Relaxed structures from a DFT study of CH2C(C)CH adsorbed on Al-terminated RuAl(100) precovered with 1.9 tmm per nm²

They can include metastable forms and reference structures, such as a clean host or a free molecule. Learned potentials proposed many of the starting structures, and made any amorphous part.

A slab (Al48C12H15Ru36), relaxed in rev-vdW-DF2 with the first 48 atoms held:
111
Lattice="10.7907 0 0 -4.1503 9.9606 0 0 0 25" pbc="T T F"
Al 0 0 6
Al 4.15 0.83 6
Al 8.3 1.66 6
Al 1.66 2.49 6
Al 5.81 3.32 6
Al -0.83 4.15 6
Al 3.32 4.98 6
Al 7.471 5.81 6
Al 0.83 6.64 6
Al 4.98 7.471 6
Al -1.66 8.3 6
Al 2.49 9.131 6
Ru 2.075 0.415 7.496
Ru 6.225 1.245 7.496
Ru -0.415 2.075 7.496
Ru 3.735 2.905 7.496
Ru 7.886 3.735 7.496
Ru 1.245 4.565 7.496
Ru 5.395 5.395 7.496
Ru -1.245 6.225 7.496
Ru 2.905 7.056 7.496
Ru 7.055 7.886 7.496
Ru 0.415 8.716 7.496
Ru 4.565 9.546 7.496
Al 0 0 8.993
Al 4.15 0.83 8.993
Al 8.3 1.66 8.993
Al 1.66 2.49 8.993
Al 5.81 3.32 8.993
Al -0.83 4.15 8.993
Al 3.32 4.98 8.993
Al 7.471 5.81 8.993
Al 0.83 6.64 8.993
Al 4.98 7.471 8.993
Al -1.66 8.3 8.993
Al 2.49 9.131 8.993
Ru 2.075 0.415 10.489
Ru 6.225 1.245 10.489
Ru -0.415 2.075 10.489
Ru 3.735 2.905 10.489
Ru 7.886 3.735 10.489
Ru 1.245 4.565 10.489
Ru 5.395 5.395 10.489
Ru -1.245 6.225 10.489
Ru 2.905 7.056 10.489
Ru 7.055 7.886 10.489
Ru 0.415 8.716 10.489
Ru 4.565 9.546 10.489
Al 4.134 0.82 11.941
Al 2.482 9.113 11.939
Al 8.328 1.693 11.989
Al 1.673 2.519 11.994
Al 5.826 3.351 11.981
Al -0.833 4.176 12.027
Al 3.305 4.944 11.99
Al 7.501 5.829 12.026
Al 0.797 6.604 12.005
Al 5 7.486 11.984
Al -1.675 8.256 12.001
Al 6.613 9.953 11.981
Ru 2.041 0.399 13.428
Ru 6.225 1.25 13.392
Ru 2.901 7.016 13.428
Ru -0.374 2.086 13.524
Ru 3.767 2.897 13.523
Ru 7.9 3.779 13.532
Ru 5.383 5.425 13.504
Ru 0.386 8.675 13.506
Ru 4.547 9.557 13.504
Ru 1.239 4.541 13.61
Ru 7.035 7.901 13.568
Ru -1.211 6.248 13.653
Al 4.162 0.809 14.687
Al 2.469 9.133 14.684
Al 8.294 1.632 14.882
Al 5.829 3.317 14.906
Al 3.338 4.918 14.938
Al 6.575 9.95 14.935
Al 1.731 2.377 14.992
Al 7.381 5.906 15.018
Al 0.944 6.67 15.039
Al 4.863 7.486 14.974
Al -1.685 8.401 15.02
Al -0.774 4.113 15.076
C 7.6 3.221 15.812
C 8.254 4.16 16.731
C 7.716 5.453 16.875
C 1.913 1.689 17.024
C 1.682 6.902 17.045
C 4.185 7.389 17.01
C -1.724 9.158 17.032
C 0.097 0.002 17.052
C 1.491 0.303 17.124
C -1.166 3.843 17.122
C 3.342 5.069 17.054
C 3.069 6.468 17.122
H 2.956 1.866 17.322
H 1.523 7.953 17.331
H 3.958 8.42 17.317
H -0.689 9.412 17.306
H 10.198 0.78 17.399
H -0.973 2.799 17.397
H 2.542 4.405 17.396
H 4.346 4.755 17.366
H 6.45 8.957 17.374
H 5.094 7.01 17.503
H 1.235 2.377 17.552
H 1 6.246 17.607
H -2.062 8.266 17.58
H 8.121 6.066 17.692
H -0.687 4.559 17.804

A slab (Al48C12H15Ru36), relaxed in rev-vdW-DF2 with the first 48 atoms held:
111
Lattice="10.7907 0 0 -4.1503 9.9606 0 0 0 25" pbc="T T F"
Al 0 0 6
Al 4.15 0.83 6
Al 8.3 1.66 6
Al 1.66 2.49 6
Al 5.81 3.32 6
Al -0.83 4.15 6
Al 3.32 4.98 6
Al 7.471 5.81 6
Al 0.83 6.64 6
Al 4.98 7.471 6
Al -1.66 8.3 6
Al 2.49 9.131 6
Ru 2.075 0.415 7.496
Ru 6.225 1.245 7.496
Ru -0.415 2.075 7.496
Ru 3.735 2.905 7.496
Ru 7.886 3.735 7.496
Ru 1.245 4.565 7.496
Ru 5.395 5.395 7.496
Ru -1.245 6.225 7.496
Ru 2.905 7.056 7.496
Ru 7.055 7.886 7.496
Ru 0.415 8.716 7.496
Ru 4.565 9.546 7.496
Al 0 0 8.993
Al 4.15 0.83 8.993
Al 8.3 1.66 8.993
Al 1.66 2.49 8.993
Al 5.81 3.32 8.993
Al -0.83 4.15 8.993
Al 3.32 4.98 8.993
Al 7.471 5.81 8.993
Al 0.83 6.64 8.993
Al 4.98 7.471 8.993
Al -1.66 8.3 8.993
Al 2.49 9.131 8.993
Ru 2.075 0.415 10.489
Ru 6.225 1.245 10.489
Ru -0.415 2.075 10.489
Ru 3.735 2.905 10.489
Ru 7.886 3.735 10.489
Ru 1.245 4.565 10.489
Ru 5.395 5.395 10.489
Ru -1.245 6.225 10.489
Ru 2.905 7.056 10.489
Ru 7.055 7.886 10.489
Ru 0.415 8.716 10.489
Ru 4.565 9.546 10.489
Al 6.625 9.934 11.944
Al 4.139 0.852 11.955
Al 8.302 1.65 11.966
Al 1.691 2.499 11.966
Al 5.828 3.344 12.022
Al -0.844 4.177 11.973
Al 3.379 5.018 12.02
Al 7.462 5.755 11.978
Al 0.824 6.696 12.003
Al 4.927 7.427 12.032
Al -1.651 8.306 11.989
Al 2.474 9.064 12.007
Ru 6.26 1.218 13.434
Ru -0.408 2.082 13.406
Ru 1.261 4.632 13.381
Ru 7.047 7.823 13.433
Ru 2.054 0.445 13.511
Ru 3.736 2.944 13.539
Ru -1.316 6.208 13.536
Ru 0.378 8.771 13.529
Ru 4.497 9.488 13.527
Ru 7.951 3.691 13.582
Ru 5.471 5.38 13.625
Ru 2.891 6.96 13.848
Al 6.602 9.951 14.649
Al 4.139 0.887 14.73
Al 8.391 1.629 14.914
Al 1.602 2.561 14.902
Al 0.51 6.88 14.922
Al 5.907 3.147 14.995
Al -0.641 4.101 14.975
Al 7.521 5.695 15.015
Al -1.821 8.345 14.976
Al 2.432 9.215 15.037
Al 5.116 7.513 15.054
Al 3.73 4.826 15.22
C 1.814 5.524 15.163
C 1.793 4.782 16.41
C 0.818 3.709 16.469
C 8.293 1.619 17.046
C 5.955 2.418 17.033
C -2.446 8.276 17.032
C 6.9 1.319 17.14
C 7.528 5.94 17.122
C 5.856 7.757 17.068
C 2.331 9.891 17.071
C 2.995 4.92 17.215
C 7.244 7.338 17.159
H 4.922 2.156 17.305
H 8.598 2.629 17.344
H 5.688 8.807 17.347
H -2.695 9.31 17.312
H 8.985 0.843 17.39
H 3.285 5.957 17.439
H 1.299 9.714 17.405
H 0.697 3.256 17.467
H 6.728 5.286 17.485
H -2.262 5.633 17.45
H 6.281 3.304 17.596
H 5.183 7.096 17.636
H -1.539 7.939 17.555
H 3.029 9.207 17.576
H 3.134 4.234 18.056

A slab (Al48C12H15Ru36), relaxed in rev-vdW-DF2 with the first 48 atoms held:
111
Lattice="10.7907 0 0 -4.1503 9.9606 0 0 0 25" pbc="T T F"
Al 0 0 6
Al 4.15 0.83 6
Al 8.3 1.66 6
Al 1.66 2.49 6
Al 5.81 3.32 6
Al -0.83 4.15 6
Al 3.32 4.98 6
Al 7.471 5.81 6
Al 0.83 6.64 6
Al 4.98 7.471 6
Al -1.66 8.3 6
Al 2.49 9.131 6
Ru 2.075 0.415 7.496
Ru 6.225 1.245 7.496
Ru -0.415 2.075 7.496
Ru 3.735 2.905 7.496
Ru 7.886 3.735 7.496
Ru 1.245 4.565 7.496
Ru 5.395 5.395 7.496
Ru -1.245 6.225 7.496
Ru 2.905 7.056 7.496
Ru 7.055 7.886 7.496
Ru 0.415 8.716 7.496
Ru 4.565 9.546 7.496
Al 0 0 8.993
Al 4.15 0.83 8.993
Al 8.3 1.66 8.993
Al 1.66 2.49 8.993
Al 5.81 3.32 8.993
Al -0.83 4.15 8.993
Al 3.32 4.98 8.993
Al 7.471 5.81 8.993
Al 0.83 6.64 8.993
Al 4.98 7.471 8.993
Al -1.66 8.3 8.993
Al 2.49 9.131 8.993
Ru 2.075 0.415 10.489
Ru 6.225 1.245 10.489
Ru -0.415 2.075 10.489
Ru 3.735 2.905 10.489
Ru 7.886 3.735 10.489
Ru 1.245 4.565 10.489
Ru 5.395 5.395 10.489
Ru -1.245 6.225 10.489
Ru 2.905 7.056 10.489
Ru 7.055 7.886 10.489
Ru 0.415 8.716 10.489
Ru 4.565 9.546 10.489
Al -1.667 8.288 11.94
Al 6.627 9.952 11.941
Al 4.173 0.849 11.981
Al 8.32 1.696 11.996
Al 1.674 2.522 11.976
Al 5.828 3.355 12.028
Al -0.848 4.11 11.981
Al 3.348 5.005 12.03
Al 7.411 5.76 12.03
Al 0.849 6.652 11.978
Al 4.971 7.401 12.016
Al 2.46 9.129 11.96
Ru 2.07 0.43 13.406
Ru -1.249 6.186 13.423
Ru 4.535 9.537 13.416
Ru 6.269 1.227 13.506
Ru -0.369 2.065 13.537
Ru 3.769 2.936 13.463
Ru 1.198 4.588 13.51
Ru 2.877 7.115 13.542
Ru 7.028 7.839 13.497
Ru 0.399 8.718 13.505
Ru 7.916 3.713 13.617
Ru 5.381 5.377 13.833
Al -1.685 8.31 14.676
Al -4.131 9.933 14.69
Al 4.134 0.807 14.867
Al 1.762 2.519 14.895
Al 3.093 5.112 14.915
Al 2.416 9.132 14.945
Al 8.375 1.538 14.992
Al 5.956 3.174 14.998
Al -0.801 4.076 14.961
Al 7.612 5.841 15.03
Al 0.701 6.66 14.977
Al 4.951 7.62 14.999
C 3.589 2.486 15.757
C 4.564 4.793 16.118
C 4.486 3.364 16.502
H 5.085 5.407 16.861
C 8.573 0.835 17.029
C -2.479 6.074 17.047
C 0.022 6.563 17.025
C 4.914 8.302 17.027
C -0.82 4.241 17.082
C -1.093 5.64 17.137
C 2.594 9.12 17.061
C 3.989 9.416 17.129
H 9.62 1.002 17.319
C 5.55 2.842 17.257
H -2.64 7.125 17.326
H -0.212 7.596 17.319
H 5.95 8.543 17.307
H 9.169 3.575 17.417
H 0.179 3.922 17.404
H 2.306 8.111 17.374
H 1.905 9.894 17.412
H 0.919 6.201 17.55
H 7.904 1.531 17.554
H 5.512 1.813 17.616
H 7.629 5.419 17.612
H 4.564 7.41 17.57
H 6.22 3.527 17.787

A slab (Al48C12H15Ru36), relaxed in rev-vdW-DF2 with the first 48 atoms held:
111
Lattice="10.7907 0 0 -4.1503 9.9606 0 0 0 25" pbc="T T F"
Al 0 0 6
Al 4.15 0.83 6
Al 8.3 1.66 6
Al 1.66 2.49 6
Al 5.81 3.32 6
Al -0.83 4.15 6
Al 3.32 4.98 6
Al 7.471 5.81 6
Al 0.83 6.64 6
Al 4.98 7.471 6
Al -1.66 8.3 6
Al 2.49 9.131 6
Ru 2.075 0.415 7.496
Ru 6.225 1.245 7.496
Ru -0.415 2.075 7.496
Ru 3.735 2.905 7.496
Ru 7.886 3.735 7.496
Ru 1.245 4.565 7.496
Ru 5.395 5.395 7.496
Ru -1.245 6.225 7.496
Ru 2.905 7.056 7.496
Ru 7.055 7.886 7.496
Ru 0.415 8.716 7.496
Ru 4.565 9.546 7.496
Al 0 0 8.993
Al 4.15 0.83 8.993
Al 8.3 1.66 8.993
Al 1.66 2.49 8.993
Al 5.81 3.32 8.993
Al -0.83 4.15 8.993
Al 3.32 4.98 8.993
Al 7.471 5.81 8.993
Al 0.83 6.64 8.993
Al 4.98 7.471 8.993
Al -1.66 8.3 8.993
Al 2.49 9.131 8.993
Ru 2.075 0.415 10.489
Ru 6.225 1.245 10.489
Ru -0.415 2.075 10.489
Ru 3.735 2.905 10.489
Ru 7.886 3.735 10.489
Ru 1.245 4.565 10.489
Ru 5.395 5.395 10.489
Ru -1.245 6.225 10.489
Ru 2.905 7.056 10.489
Ru 7.055 7.886 10.489
Ru 0.415 8.716 10.489
Ru 4.565 9.546 10.489
Al 4.974 7.458 11.94
Al 2.477 9.122 11.941
Al 0.022 0.019 11.981
Al 4.169 0.866 11.996
Al 8.314 1.692 11.976
Al 1.677 2.525 12.028
Al 5.792 3.28 11.981
Al -0.803 4.176 12.03
Al 3.26 4.93 12.03
Al 7.489 5.823 11.978
Al 0.82 6.572 12.016
Al -1.691 8.299 11.961
Ru 5.391 5.357 13.423
Ru 0.384 8.707 13.416
Ru 4.56 9.56 13.406
Ru 2.118 0.397 13.507
Ru 6.271 1.236 13.537
Ru -0.382 2.106 13.463
Ru 7.838 3.759 13.51
Ru -1.274 6.285 13.542
Ru 2.878 7.009 13.497
Ru 7.039 7.888 13.506
Ru 3.765 2.883 13.617
Ru 1.231 4.547 13.833
Al 4.955 7.48 14.676
Al 2.509 9.103 14.69
Al 8.402 1.689 14.895
Al -1.057 4.28 14.914
Al -1.735 8.303 14.946
Al 6.623 9.939 14.867
Al 4.225 0.709 14.992
Al 1.804 2.345 14.996
Al 5.84 3.246 14.961
Al 3.462 5.011 15.03
Al 7.341 5.83 14.977
Al 0.8 6.79 14.999
C -0.562 1.658 15.756
C 0.416 3.964 16.116
C 0.336 2.536 16.502
H 0.935 4.58 16.859
C 4.423 0.007 17.029
C 4.161 5.239 17.047
C 6.662 5.732 17.025
C 0.766 7.473 17.027
C 5.825 3.41 17.082
C 5.549 4.808 17.138
C -1.554 8.29 17.062
C -0.159 8.587 17.129
H 5.471 0.174 17.318
C 1.395 2.012 17.261
H 3.998 6.289 17.331
H 6.427 6.765 17.319
H 1.802 7.714 17.305
H 5.025 2.741 17.418
H 6.825 3.094 17.404
H -1.841 7.281 17.376
H -2.243 9.063 17.416
H 7.561 5.371 17.549
H 3.754 0.703 17.555
H 1.353 0.983 17.619
H 3.481 4.581 17.61
H 0.413 6.583 17.569
H 2.07 2.693 17.789

A slab (Al48C8H12Ru36), relaxed in rev-vdW-DF2 with the first 48 atoms held:
104
Lattice="10.7907 0 0 -4.1503 9.9606 0 0 0 25" pbc="T T F"
Al 0 0 6
Al 4.15 0.83 6
Al 8.3 1.66 6
Al 1.66 2.49 6
Al 5.81 3.32 6
Al -0.83 4.15 6
Al 3.32 4.98 6
Al 7.471 5.81 6
Al 0.83 6.64 6
Al 4.98 7.471 6
Al -1.66 8.3 6
Al 2.49 9.131 6
Ru 2.075 0.415 7.496
Ru 6.225 1.245 7.496
Ru -0.415 2.075 7.496
Ru 3.735 2.905 7.496
Ru 7.886 3.735 7.496
Ru 1.245 4.565 7.496
Ru 5.395 5.395 7.496
Ru -1.245 6.225 7.496
Ru 2.905 7.056 7.496
Ru 7.055 7.886 7.496
Ru 0.415 8.716 7.496
Ru 4.565 9.546 7.496
Al 0 0 8.993
Al 4.15 0.83 8.993
Al 8.3 1.66 8.993
Al 1.66 2.49 8.993
Al 5.81 3.32 8.993
Al -0.83 4.15 8.993
Al 3.32 4.98 8.993
Al 7.471 5.81 8.993
Al 0.83 6.64 8.993
Al 4.98 7.471 8.993
Al -1.66 8.3 8.993
Al 2.49 9.131 8.993
Ru 2.075 0.415 10.489
Ru 6.225 1.245 10.489
Ru -0.415 2.075 10.489
Ru 3.735 2.905 10.489
Ru 7.886 3.735 10.489
Ru 1.245 4.565 10.489
Ru 5.395 5.395 10.489
Ru -1.245 6.225 10.489
Ru 2.905 7.056 10.489
Ru 7.055 7.886 10.489
Ru 0.415 8.716 10.489
Ru 4.565 9.546 10.489
Al 4.152 0.823 11.959
Al 8.325 1.655 11.975
Al 1.671 2.496 11.956
Al 5.804 3.349 11.99
Al -0.844 4.168 11.971
Al 3.335 5.024 11.999
Al 7.468 5.771 11.994
Al 0.853 6.652 11.995
Al 4.955 7.449 12.01
Al -1.644 8.299 11.976
Al 2.468 9.098 11.998
Al 6.618 9.956 11.955
Ru 6.257 1.246 13.442
Ru 7.058 7.844 13.442
Ru 2.071 0.398 13.483
Ru -0.403 2.09 13.485
Ru 3.749 2.927 13.505
Ru 7.854 3.691 13.539
Ru 1.257 4.575 13.51
Ru -1.268 6.258 13.541
Ru 4.511 9.532 13.548
Ru 5.424 5.392 13.614
Ru 0.386 8.706 13.561
Ru 2.946 7.126 13.662
Al 4.151 0.84 14.711
Al -0.845 4.16 14.741
Al 6.621 9.945 14.677
Al 1.671 2.473 14.763
Al 3.339 4.995 14.814
Al 0.823 6.646 14.807
Al 8.366 1.659 14.937
Al 5.815 3.201 15.013
Al 7.499 5.728 14.965
Al 5.113 7.518 15.047
Al -1.77 8.312 15.001
Al 2.423 9.246 15.043
C 5.87 2.438 17.04
C -2.453 8.25 17.042
C 8.219 1.673 17.063
C 7.518 5.92 17.09
C 5.842 7.732 17.072
C 2.289 9.919 17.083
C 6.83 1.352 17.154
C 7.231 7.316 17.157
H 4.839 2.155 17.302
H -2.7 9.284 17.324
H 8.921 0.91 17.421
H 8.503 2.69 17.358
H 6.724 5.253 17.441
H -2.27 5.611 17.407
H 5.668 8.777 17.363
H 1.256 9.718 17.4
H 6.177 3.322 17.619
H 5.165 7.061 17.624
H -1.554 7.907 17.576
H 2.996 9.246 17.591
